Relaxed structures from a DFT study of N on O's site in amorphous In-Ga oxide (In:Ga = 1:2)

They can include metastable forms and reference structures, such as a clean host or a free molecule. Learned potentials proposed many of the starting structures, and made any amorphous part.

A periodic cell (Ga48In24NO107, charge -1), relaxed in HSE06:
180
Lattice="13.0232 0 0 0 13.0232 0 0 0 13.0232" pbc="T T T"
In 12.771 0.438 0.02
O 2.066 10.435 0.119
O 0.485 7.26 0.171
Ga 11.304 10.636 0.407
O 9.315 3.399 0.533
Ga 9.309 8.149 0.516
O 9.587 10.016 0.52
O 8.509 6.37 0.621
O 2.94 1.209 0.678
O 0.483 2.287 0.67
O 12.011 4.438 0.723
Ga 2.801 12.309 0.683
Ga 7.493 3.459 0.951
In 2.226 8.465 1.062
O 9.025 12.483 1.061
In 3.525 4.818 1.182
Ga 0.466 5.724 1.232
O 11.1 1.365 1.31
O 6.751 1.786 1.28
O 6.869 9.55 1.52
In 5.082 10.698 1.49
O 1.002 12.72 1.554
In 5.851 7.625 1.681
Ga 8.159 10.914 1.728
Ga 11.997 2.961 2.004
O 5.186 5.652 2.042
O 6.604 12.185 2.023
Ga 1.714 1.66 2.097
O 2.16 6.245 2.069
O 4.179 8.808 2.063
O 11.761 10.879 2.124
O 3.446 11.684 2.304
O 9.447 8.343 2.441
In 10.104 0.016 2.718
O 2.733 3.492 2.655
O 7.693 4.114 2.704
Ga 6.793 0.807 2.917
O 1.695 9.292 2.861
O 12.858 5.291 2.985
In 0.686 11.131 2.974
O 9.992 5.712 3.131
O 0.248 2.281 3.15
O 6.946 6.958 3.338
O 2.779 1.036 3.497
O 10.769 3.004 3.495
Ga 6.241 5.076 3.454
Ga 8.766 7.053 3.493
In 10.705 9.611 3.526
O 9.011 11.069 3.468
O 8.468 0.977 3.71
Ga 9.297 4.053 3.687
Ga 3.932 2.403 3.781
In 1.712 5.082 3.886
O 5.331 0.972 4.03
Ga 11.585 6.181 3.967
O 11.932 7.948 3.989
Ga 3.323 9.187 3.975
Ga 3.452 12.378 4.034
O 5.201 3.679 4.078
O 11.35 0.053 4.371
O 4.416 10.686 4.405
O 1.747 11.837 4.549
O 12.432 10.368 4.595
In 12.247 2.01 4.917
O 4.425 7.906 4.914
Ga 0.249 8.637 5.186
O 3.118 5.312 5.307
O 8.665 7.261 5.322
O 8.803 4.386 5.405
O 6.3 5.429 5.415
O 0.862 6.674 5.428
O 2.055 8.993 5.398
O 0.557 3.93 5.55
In 6.431 7.569 5.484
In 8.231 11.016 5.608
Ga 11.367 11.637 5.628
In 9.04 1.25 5.712
O 3.551 2.586 5.696
O 10.118 9.938 5.652
Ga 4.64 4.465 5.763
O 11.205 5.698 5.763
O 6.718 9.64 5.921
O 0.79 1.377 6.148
Ga 5.054 11.027 6.084
O 3.78 12.603 6.094
In 5.356 1.293 6.206
O 7.332 2.176 6.228
O 6.458 12.304 6.247
In 2.922 7.225 6.261
O 10.771 2.105 6.447
Ga 1.846 2.828 6.389
Ga 12.914 5.447 6.417
O 9.646 12.391 6.412
In 1.658 12.574 6.444
Ga 9.425 5.988 6.489
Ga 7.298 4.013 6.566
O 12.747 11.754 6.823
O 12.42 8.503 6.945
Ga 10.634 8.942 7.131
O 5.473 3.68 7.22
O 4.157 6.034 7.563
O 6.571 7.587 7.649
O 4.877 10.077 7.74
O 8.444 4.946 7.806
O 9.768 7.45 7.791
O 7.865 10.972 7.927
Ga 6.712 9.435 7.972
O 2.117 3.346 8.1
O 2.296 8.333 8.053
O 5.55 0.896 8.202
Ga 11.029 1.852 8.239
O 0.172 5.709 8.181
Ga 6.676 12.425 8.302
O 10.569 10.326 8.36
In 0.388 7.774 8.597
Ga 12.633 12.085 8.594
O 1.246 12.972 8.622
Ga 9.487 11.886 8.664
O 11.105 0.073 8.794
In 3.914 4.242 8.787
Ga 5.425 6.678 8.75
O 12.328 3.029 8.871
Ga 3.574 9.323 8.871
O 8.236 0.28 8.953
Ga 0.842 4.215 9.242
O 9.774 2.635 9.401
Ga 8.586 4.561 9.643
O 4.57 8.001 9.746
O 7.423 9.16 9.688
O 12.874 10.607 9.675
In 9.006 7.802 9.775
O 5.626 11.983 9.85
O 2.335 5.127 9.946
Ga 5.082 0.926 9.954
O 5.341 5.336 9.999
O 7.347 3.305 10.072
Ga 1.678 0.682 10.222
Ga 8.145 1.632 10.236
O 4.535 2.784 10.207
Ga 11.153 10.105 10.204
O 3.037 10.432 10.243
Ga 11.278 3.55 10.348
O 10.962 8.275 10.319
O 7.887 6.181 10.353
O 9.729 11.235 10.537
O 0.583 7.796 10.624
O 3.443 0.464 10.7
O 12.841 4.635 10.877
O 10.041 4.814 10.874
O 1.44 2.4 10.965
Ga 5.804 3.886 11.138
Ga 4.502 11.258 11.128
O 6.439 1.232 11.227
In 1.171 10.556 11.315
Ga 7.263 9.81 11.435
In 1.752 6.259 11.496
O 0.905 12.648 11.52
Ga 4.683 8.009 11.576
O 5.428 9.675 11.735
O 9.067 0.978 11.756
O 11.633 2.375 11.787
Ga 12.172 7.898 11.87
O 8.266 8.325 11.95
In 3.292 2.267 11.975
O 12.25 9.756 12.126
Ga 9.325 12.162 12.149
Ga 0.319 3.432 12.238
Ga 7.399 6.322 12.15
O 7.569 11.461 12.194
O 3.122 7.55 12.386
O 6.973 4.453 12.51
O 11.214 12.229 12.53
O 4.395 3.846 12.607
O 5.825 7.086 12.658
Ga 10.154 1.95 12.833
O 10.856 7.227 12.947
N 4.54 11.993 12.852
In 6.36 0.096 12.96
O 1.593 4.716 12.991
In 10.198 5.241 12.984
